Relaxed structures: amorphous Y50Nb22Al20La8 oxide

A learned potential made each cell by melting and quenching, and DFT then relaxed it at 0 K.

A cell of the glass, with its volume free (Al7La3Nb8O62Y18), relaxed in r2SCAN+rVV10:
98
Lattice="10.9083 0 0 0 10.9083 0 0 0 10.9083" pbc="T T T"
O 5.1 2.153 0.062
O 0.127 9.789 0.13
Y 1.166 6.313 0.159
O 4.886 7.644 0.324
La 3.123 1.234 0.36
O 10.643 2.722 0.718
O 5.77 5.031 0.769
La 6.599 0.465 0.893
O 3.165 5.325 0.9
Y 10.209 0.711 1.058
O 7.637 3.157 1.117
Y 6.842 6.928 1.233
O 7.405 9.022 1.316
O 1.722 7.902 1.641
Al 0.504 9.084 1.701
O 4.4 10.671 1.818
Y 9.609 4.34 1.913
O 9.841 8.307 1.885
O 0.836 4.973 2.005
O 2.755 2.684 2.191
Y 3.708 8.535 2.219
O 8.635 0.133 2.477
Nb 6.342 3.781 2.481
Nb 2.597 4.516 2.497
O 0.67 10.554 2.632
O 7.689 5.384 2.654
Al 8.561 9.25 2.663
O 6.132 1.881 2.844
O 4.648 4.456 3.135
O 5.568 7.525 3.086
O 2.757 6.287 3.547
O 9.752 2.859 3.727
Y 4.518 0.457 3.906
O 8.121 8.237 4.107
O 10.164 5.517 4.198
O 6.472 10.368 4.224
Y 7.969 1.306 4.329
Al 6.367 8.624 4.25
O 3.678 9.3 4.297
O 6.995 3.7 4.374
O 1.727 3.974 4.458
O 2.541 1.054 4.8
Y 4.527 6.138 4.759
Y 8.051 5.852 4.921
Y 0.631 10.746 4.855
Y 1.143 6.778 5.03
O 4.642 2.333 5.11
Nb 10.577 3.853 5.127
O 9.418 10.864 5.142
O 0.186 8.657 5.492
Nb 2.671 2.739 5.599
O 5.904 7.78 5.714
O 0.535 2.264 5.867
O 3.864 4.32 6.077
Nb 5.814 3.375 6.177
O 6.231 5.242 6.22
O 3.045 6.949 6.215
O 9.122 3.948 6.273
Y 9.038 9.088 6.324
O 7.261 2.112 6.447
Y 4.111 8.913 6.445
O 4.81 0.14 6.644
O 0.566 5.31 6.641
O 8.59 6.901 6.88
O 1.016 0.015 7.2
O 2.325 2.68 7.492
O 9.583 1.309 7.661
O 7.339 10.437 7.655
Al 8.553 2.875 7.79
Nb 0.602 1.671 7.901
O 5.275 2.665 7.915
Nb 5.866 0.688 8.033
La 2.749 5.264 7.98
Y 6.645 6.554 8.096
O 2.838 9.009 8.194
Y 9.843 5.7 8.349
O 7.813 4.432 8.448
O 5.324 8.277 8.35
O 9.637 9.621 8.445
O 10.264 3.363 8.63
Al 8.631 0.229 8.726
O 7.497 1.758 9.001
Y 0.924 9.531 9.027
O 5.024 5.297 9.183
O 0.032 7.426 9.421
O 5.119 10.692 9.52
O 1.018 1.153 9.642
Nb 4.005 8.699 9.663
O 1.51 4.463 9.78
O 3.038 6.925 9.782
Y 6.389 3.609 9.982
O 7.734 7.016 9.985
Al 0.008 3.7 10.233
Y 9.11 8.634 10.456
O 8.638 10.894 10.498
Al 4.404 5.935 10.736
O 2.847 9.765 10.699
O 10.027 5.17 10.75

A cell of the glass, with its volume free (Al7La3Nb8O62Y18), relaxed in r2SCAN+rVV10:
98
Lattice="10.9823 0 0 0 10.9823 0 0 0 10.9823" pbc="T T T"
O 10.665 0.235 0.065
O 0.757 2.656 0.101
O 5.711 1.417 0.331
O 4.73 4.198 0.452
Nb 4.992 6.102 0.606
O 10.97 7.876 0.553
Y 8.348 5.318 0.672
O 7.443 3.345 0.827
O 8.229 10.169 0.769
O 0.588 5.071 1.129
Y 1.857 6.878 1.088
Nb 7.28 8.677 1.137
Y 9.044 1.479 1.322
O 1.92 0.564 1.355
Y 0.207 9.722 1.604
O 6.577 6.422 1.728
O 3.837 6.103 2.119
O 2.199 8.821 2.074
O 5.855 9.533 2.067
Y 3.756 10.371 2.138
Y 5.61 2.71 2.18
O 10.158 3.09 2.579
O 9.209 5.681 2.688
O 10.224 0.394 2.86
Nb 10.942 4.989 2.873
O 8.163 8.359 2.867
Y 1.028 1.805 2.971
O 7.458 1.757 3.097
O 4.33 1.292 3.28
O 1.308 6.366 3.328
O 1.601 3.746 3.799
O 10.861 9.029 3.794
La 6.708 10.592 4.042
O 5.242 4.078 4.14
Y 3.269 5.266 4.076
La 6.765 6.533 4.112
Al 9.285 8.492 4.227
O 1.501 0.044 4.267
O 4.048 9.731 4.322
La 2.052 8.461 4.416
Y 8.856 2.878 4.511
Al 10.601 10.835 4.636
O 4.411 6.91 4.834
O 10.446 4.599 4.856
O 8.95 10.05 5.074
O 10.401 1.593 5.204
O 6.705 8.513 5.274
Y 3.387 0.696 5.427
O 7.624 4.611 5.448
O 9.021 7.248 5.407
Al 0.98 3.852 5.614
Nb 5.895 3.627 5.914
O 2.058 5.25 6.036
O 7.258 2.156 6.142
O 1.844 2.294 6.071
O 5.564 10.839 6.128
Y 4.779 8.549 6.244
O 1.099 7.869 6.506
O 4.733 2.245 6.562
Y 9.392 5.509 6.675
Al 0.339 1.709 6.84
O 0.2 10.839 6.754
O 2.865 9.861 6.901
O 10.752 3.495 7.041
Y 8.145 8.781 7.001
O 5.351 4.814 7.152
Nb 6.273 0.934 7.504
Nb 2.013 6.325 7.682
O 3.654 7.219 7.692
Nb 1.155 9.408 7.725
O 7.836 10.948 7.796
O 0.107 5.932 8.049
O 8.282 6.848 8.129
O 6.12 8.33 8.179
O 10.058 9.091 8.329
O 5.13 0.002 8.736
O 0.316 1.696 8.699
O 2.386 4.809 8.828
O 6.13 2.525 8.867
O 1.54 7.888 9.013
Y 9.712 0.189 9.102
Y 4.479 4.059 9.124
Y 0.275 3.917 9.27
Al 6.914 7.15 9.314
O 1.495 10.478 9.287
Y 4.146 8.713 9.464
Y 10.18 7.271 9.597
O 3.239 1.911 9.885
O 6.132 5.624 9.873
O 9.601 5.038 10.007
O 8.476 1.604 10.143
Al 4.532 0.737 10.206
Al 6.959 2.352 10.415
Nb 1.527 1.104 10.504
O 3.545 6.853 10.603
O 8.168 7.471 10.696
O 5.8 8.031 10.81
O 3.824 10.303 10.912

A cell of the glass, with its volume free (Al8La3Nb8O65Y19), relaxed in r2SCAN+rVV10:
103
Lattice="11.171 0 0 0 11.171 0 0 0 11.171" pbc="T T T"
O 0.743 1.614 0.114
O 9.887 6.09 0.152
Y 10.933 10.019 0.344
O 9.618 3.243 0.386
Y 1.79 5.873 0.388
O 3.286 7.626 0.403
O 9.34 0.406 0.59
Y 2.704 0.673 0.619
Nb 5.635 9.914 0.796
Y 5.115 6.59 0.862
O 7.343 6.702 1.043
O 7.36 2.213 1.346
Al 10.991 2.596 1.276
O 5.798 4.438 1.356
Y 8.177 4.687 1.351
O 3.939 2.57 1.496
O 0.785 7.408 1.53
Al 10.267 7.031 1.575
O 0.972 3.939 1.706
O 9.632 8.68 1.933
O 3.271 5.227 2.023
O 7.042 10.324 1.976
O 4.102 10.742 1.966
O 5.178 8.44 2.102
La 2.682 8.6 2.497
O 0.73 10.234 2.467
O 2.099 1.65 2.771
O 10.177 2.136 2.817
Nb 2.544 3.656 2.781
O 9.512 6.057 2.829
Y 8.346 0.704 2.904
La 7.285 7.995 3.135
Al 5.726 4.381 3.215
Al 10.602 9.353 3.309
O 7.454 4.282 3.398
Y 4.022 0.861 3.735
O 5.403 6.06 3.678
O 4.566 3.206 3.926
Y 0.471 0.942 4.131
O 9.69 10.618 4.073
O 11.14 7.957 4.249
Al 9.929 6.662 4.447
O 2.901 7.311 4.444
O 1.999 3.947 4.506
O 7.707 1.78 4.686
Y 9.033 3.553 4.657
O 3.634 9.964 4.755
Al 4.319 6.469 5.026
O 8.554 7.568 5.01
O 6.756 9.665 4.954
O 10.269 5.238 5.318
O 2.489 1.329 5.425
O 5.319 0.656 5.505
O 0.96 10.404 5.488
O 10.708 2.345 5.584
Y 1.501 8.223 5.851
Nb 5.137 9.754 5.863
Al 6.856 1.286 6.118
O 5.219 7.711 6.062
Y 3.964 3.022 6.194
Y 0.694 4.255 6.321
O 3.97 5.278 6.255
La 8.484 9.173 6.651
Nb 1.991 0.046 6.91
O 8.011 0.335 7.05
O 8.376 3.555 6.96
O 1.164 6.434 7.174
O 10.799 8.693 7.209
O 5.99 2.388 7.334
Y 9.792 1.634 7.439
O 2.531 9.481 7.5
O 2.473 3.64 7.595
O 6.194 5.268 7.732
Al 5.783 7.038 7.665
O 5.359 10.132 7.659
O 3.323 1.068 7.855
O 0.591 0.655 8.012
O 10.997 3.282 8.132
O 7.29 7.797 8.15
Nb 7.153 3.836 8.34
Y 2.895 5.649 8.371
O 9.815 6.279 8.557
Nb 11.103 7.558 8.644
O 4.381 7.215 8.678
Y 5.215 0.791 8.991
Y 1.611 2.427 9.189
O 8.602 2.326 9.268
O 1.573 7.284 9.598
Y 3.261 8.867 9.693
Y 10.13 4.404 9.758
O 7.831 4.917 9.839
O 10.054 8.622 9.931
O 6.148 2.814 9.982
O 1.232 4.527 9.956
Y 8.147 7.25 10.139
O 3.619 2.105 10.227
O 3.999 4.971 10.49
O 6.818 0.175 10.57
O 4.354 10.636 10.58
O 6.068 8.5 10.831
O 1.743 10.095 10.828
Nb 8.077 1.519 10.966
Nb 4.744 3.416 11.167

A cell of the glass, with its volume free (Al7La3Nb8O62Y18), relaxed in r2SCAN+rVV10:
98
Lattice="10.8325 0 0 0 10.8325 0 0 0 10.8325" pbc="T T T"
O 0.484 1.837 0.206
O 5.582 9.75 0.224
O 2.228 10.144 0.151
Y 9.228 1.868 0.442
Y 6.011 3.163 0.623
Y 9.928 7.635 0.634
O 7.075 1.081 0.691
O 1.375 7.211 0.694
Y 3.416 8.396 0.847
O 4.43 6.489 1.146
Y 6.607 6.863 1.125
O 7.963 9.004 1.09
Y 0.741 4.114 1.165
O 4.034 1.044 1.565
O 4.165 3.773 1.644
O 6.998 4.707 1.918
O 9.542 3.464 2.005
O 10.242 5.87 2.021
La 1.144 0.174 2.074
O 9.57 0.6 2.291
Y 5.886 10.821 2.299
Al 3.916 5.355 2.364
Al 8.9 9.789 2.433
Al 3.44 2.417 2.466
Al 8.701 5.107 2.535
O 10.411 8.886 2.458
O 1.67 2.564 2.55
O 2.201 5.26 2.783
O 2.517 8.685 2.784
O 7.903 6.901 2.887
O 5.052 8.809 2.903
Y 0.947 7.142 3.14
O 6.297 2.405 3.263
O 7.649 10.046 3.627
Al 6.407 4.251 3.711
O 5.107 5.55 3.681
La 8.721 1.992 4.026
O 2.048 10.692 4.145
O 3.684 2.668 4.197
O 8.168 4.483 4.155
O 4.835 0.116 4.314
Y 6.674 8.13 4.287
Nb 3.523 9.333 4.308
Y 1.541 3.732 4.507
O 0.332 5.843 4.854
Nb 5.201 1.87 5.124
O 1.782 8.066 5.182
O 10.244 3.411 5.398
O 5.877 3.806 5.444
O 4.508 8.021 5.46
O 9.976 0.76 5.564
O 2.624 4.957 5.831
O 7.075 1.452 5.885
Y 9.243 5.395 5.892
Y 4.669 5.713 5.939
O 7.136 6.548 5.901
Y 0.963 10.224 5.994
Al 1.574 6.47 6.107
O 3.248 10.08 6.171
O 1.563 1.945 6.253
O 6.945 9.145 6.337
O 4.51 1.936 6.816
O 9.857 9.096 6.752
Y 8.399 10.759 6.929
Nb 10.761 2.432 6.988
O 0.289 6.546 7.357
O 2.894 6.807 7.391
Nb 7.036 7.71 7.484
Nb 3.525 8.742 7.492
O 8.716 4.077 7.652
La 6.51 2.839 7.925
O 4.702 4.573 7.858
Al 10.083 7.848 7.895
Y 2.899 3.046 8.05
O 0.734 3.674 8.042
O 8.684 6.662 7.968
O 5.37 7.092 7.952
O 1.744 9.23 8.026
O 10.086 1.054 8.129
O 4.586 9.771 8.523
O 7.206 0.64 8.793
O 2.344 1.183 8.895
O 7.617 8.818 8.972
Y 1.477 6.703 9.348
Nb 8.908 5.019 9.404
Nb 4.395 5.762 9.352
O 10.598 8.233 9.494
Y 0.678 10.76 9.528
O 3.564 7.505 9.649
O 4.926 2.454 9.654
O 2.808 4.833 9.756
Y 4.017 0.489 10.054
O 8.049 3.517 10.145
O 10.609 5.106 10.078
O 5.925 5.24 10.226
Nb 7.396 10.258 10.264
O 9.286 10.601 10.43
O 8.274 6.358 10.587

A cell of the glass, with its volume free (Al7La3Nb8O62Y18), relaxed in r2SCAN+rVV10:
98
Lattice="10.9254 0 0 0 10.9254 0 0 0 10.9254" pbc="T T T"
O 5.423 7.866 0
Al 1.64 9.908 0.314
Y 2.646 2.101 0.448
O 6.899 3.237 0.381
O 6.998 0.406 0.493
Y 10.353 1.392 0.488
Nb 0.677 5.002 0.5
O 4.457 3.114 0.612
O 2.237 6.303 0.75
O 10.301 3.671 1.031
Y 5.043 9.825 0.975
O 10.566 6.68 1.097
Al 6.981 7.198 1.064
O 9.692 10.409 1.248
Y 4.1 5.12 1.349
O 7.823 8.678 1.297
O 3.952 0.713 1.739
O 2.087 3.906 1.689
O 8.203 5.823 1.782
Al 7.914 10.376 1.801
Y 5.867 2.1 1.977
O 1.451 9.464 2.004
O 0.884 1.65 2.148
O 5.868 6.403 2.201
O 4.062 8.603 2.608
Al 9.791 6.169 2.659
Y 1.739 7.32 2.725
O 6.346 10.518 2.767
O 5.354 4.045 2.916
O 7.753 3.272 3.039
O 0.328 5.133 2.983
Nb 0.85 3.241 3.218
Nb 7.07 5.031 3.249
O 3.558 6.108 3.384
Y 10.62 9.798 3.351
O 10.435 7.594 3.523
O 8.645 10.848 3.494
Nb 4.955 7.537 3.916
O 6.865 7.97 3.949
La 3.5 0.072 3.957
O 8.767 5.779 4.153
O 2.238 3.108 4.323
O 1.074 0.078 4.624
O 4.617 1.971 4.596
O 10.587 2.43 4.582
Y 8.422 1.996 4.651
O 1.963 8.267 4.725
Nb 7.232 9.776 4.68
Y 4.101 4.228 4.797
O 6.048 5.614 4.774
O 5.131 9.443 4.84
Al 9.523 7.143 5.163
O 9.142 8.963 5.189
O 6.878 0.627 5.279
O 4.242 7.243 5.681
O 2.49 5.393 5.964
Nb 0.394 1.003 6.081
O 7.44 3.263 6.133
O 0.136 7.018 6.156
Nb 2.148 7.219 6.25
O 9.431 1.075 6.578
Y 5.523 1.71 6.617
O 7.138 9.407 6.615
O 8.775 6.329 6.69
Y 6.72 5.378 6.885
O 1.716 1.88 7.014
Y 5.041 8.906 6.978
O 4.194 0.016 7.106
O 4.756 3.842 7.061
O 0.502 10.478 7.286
Y 9.227 9.624 7.437
O 10.504 4.212 7.502
O 2.853 8.484 7.578
Y 8.745 2.877 7.84
La 2.319 3.943 7.912
Nb 10.377 6.097 7.898
O 5.772 7.08 8.044
O 1.438 6.31 8.152
Y 2.524 0.154 8.443
O 6.705 1.543 8.607
O 9.756 7.826 8.577
O 7.402 4.404 8.75
O 3.472 2.047 9.202
O 8.628 10.236 9.427
Y 5.463 3.281 9.595
Al 5.932 6.669 9.696
La 2.83 7.502 9.735
Al 7.724 0.767 9.824
O 10.368 5.481 9.824
O 9.009 2.065 9.877
O 4.694 5.427 10.025
O 1.58 3.96 10.126
O 0.862 8.662 10.317
O 7.542 6.575 10.415
O 3.273 9.812 10.441
O 1.195 0.547 10.494
Y 9.619 8.408 10.663
Y 8.455 4.51 10.763

A cell of the glass, with its volume free (Al8La3Nb8O65Y19), relaxed in r2SCAN+rVV10:
103
Lattice="11.1003 0 0 0 11.1003 0 0 0 11.1003" pbc="T T T"
O 1.794 2.544 0.095
La 0.703 5.064 0.199
Y 4.259 10.159 0.243
O 2.921 5.299 0.3
Y 6.845 7.931 0.305
Al 9.213 2.649 0.46
O 4.841 3.522 0.517
Y 6.805 4.524 0.819
O 3.082 8.165 0.772
O 0.103 9.816 0.825
O 10.287 1.267 1.133
O 10.321 3.784 1.151
O 5.024 6.547 1.152
O 10.891 7.182 1.205
O 3.924 1.024 1.259
O 7.717 2.429 1.411
O 8.066 6.272 1.432
La 8.576 10.896 1.421
O 5.743 9.108 1.777
Al 4.29 7.928 2.244
Y 3.793 4.647 2.294
Y 1.298 8.584 2.369
O 8.588 8.719 2.368
O 1.594 4.428 2.596
Y 0.232 2.654 2.747
O 3.371 9.771 2.653
Nb 9.062 6.934 2.887
Nb 3.688 0.662 3.037
O 6.04 4.412 2.951
O 1.659 0.968 3.225
O 2.683 7.176 3.249
O 9.665 5.08 3.391
Y 6.908 2.265 3.529
O 7.951 0.071 3.562
O 4.113 2.553 3.681
O 5.415 0.323 3.752
O 5.117 7.607 3.835
O 10.868 7.413 3.887
Y 6.744 9.249 3.887
O 9.292 2.394 3.965
O 7.794 7.044 4.243
Y 1.364 5.558 4.473
O 1.041 9.523 4.489
O 3.612 5.009 4.683
Y 5.993 5.723 4.746
Al 1.447 0.126 4.782
O 0.37 3.533 4.863
Y 3.465 8.72 4.942
Nb 9.537 4.11 4.992
O 3.154 10.963 4.984
O 7.594 4.084 5.218
Al 3.919 3.355 5.254
Al 10.867 8.547 5.26
La 9.101 0.624 5.629
O 9.363 9.336 5.673
O 5.464 9.46 5.748
O 0.329 0.84 5.849
O 6.783 1.679 5.802
O 10.182 5.599 5.942
Y 4.887 0.463 6.15
O 3.121 2.22 6.291
O 5.241 3.91 6.334
Al 6.855 3.24 6.716
O 3.19 7.616 6.734
O 1.722 4.967 6.765
Y 1.081 2.687 6.942
O 9.55 2.82 6.868
O 0.302 8.075 6.898
O 5.84 6.428 7.095
Y 3.729 5.513 7.492
O 3.335 10.245 7.611
O 7.757 4.518 7.755
Y 0.08 5.985 7.776
Y 5.129 8.631 7.884
Y 9.354 8.913 7.869
O 8.65 10.969 8.01
O 7.287 8.259 8.14
O 5.855 10.838 8.069
O 7.116 2.327 8.387
Nb 7.346 6.336 8.363
O 9.217 6.687 8.498
Y 1.948 8.628 8.465
O 1.432 1.312 8.625
Al 2.887 0.366 8.774
Nb 9.12 3.292 8.762
O 10.849 4.053 8.897
Nb 7.203 0.523 8.981
O 3.326 3.937 9.008
O 3.496 7.02 9.18
O 11.027 9.628 9.274
O 4.149 1.282 9.602
O 0.613 7.132 9.727
O 9.417 1.719 9.872
O 6.617 6.075 10.031
O 5.288 8.733 10.115
O 2.394 10.365 10.094
O 8.435 3.984 10.407
Y 0.499 0.581 10.49
Nb 3.503 2.864 10.47
O 8.823 8.694 10.589
O 6.981 11.08 10.739
Nb 10.624 8.403 10.795
Al 3.743 6.797 10.921
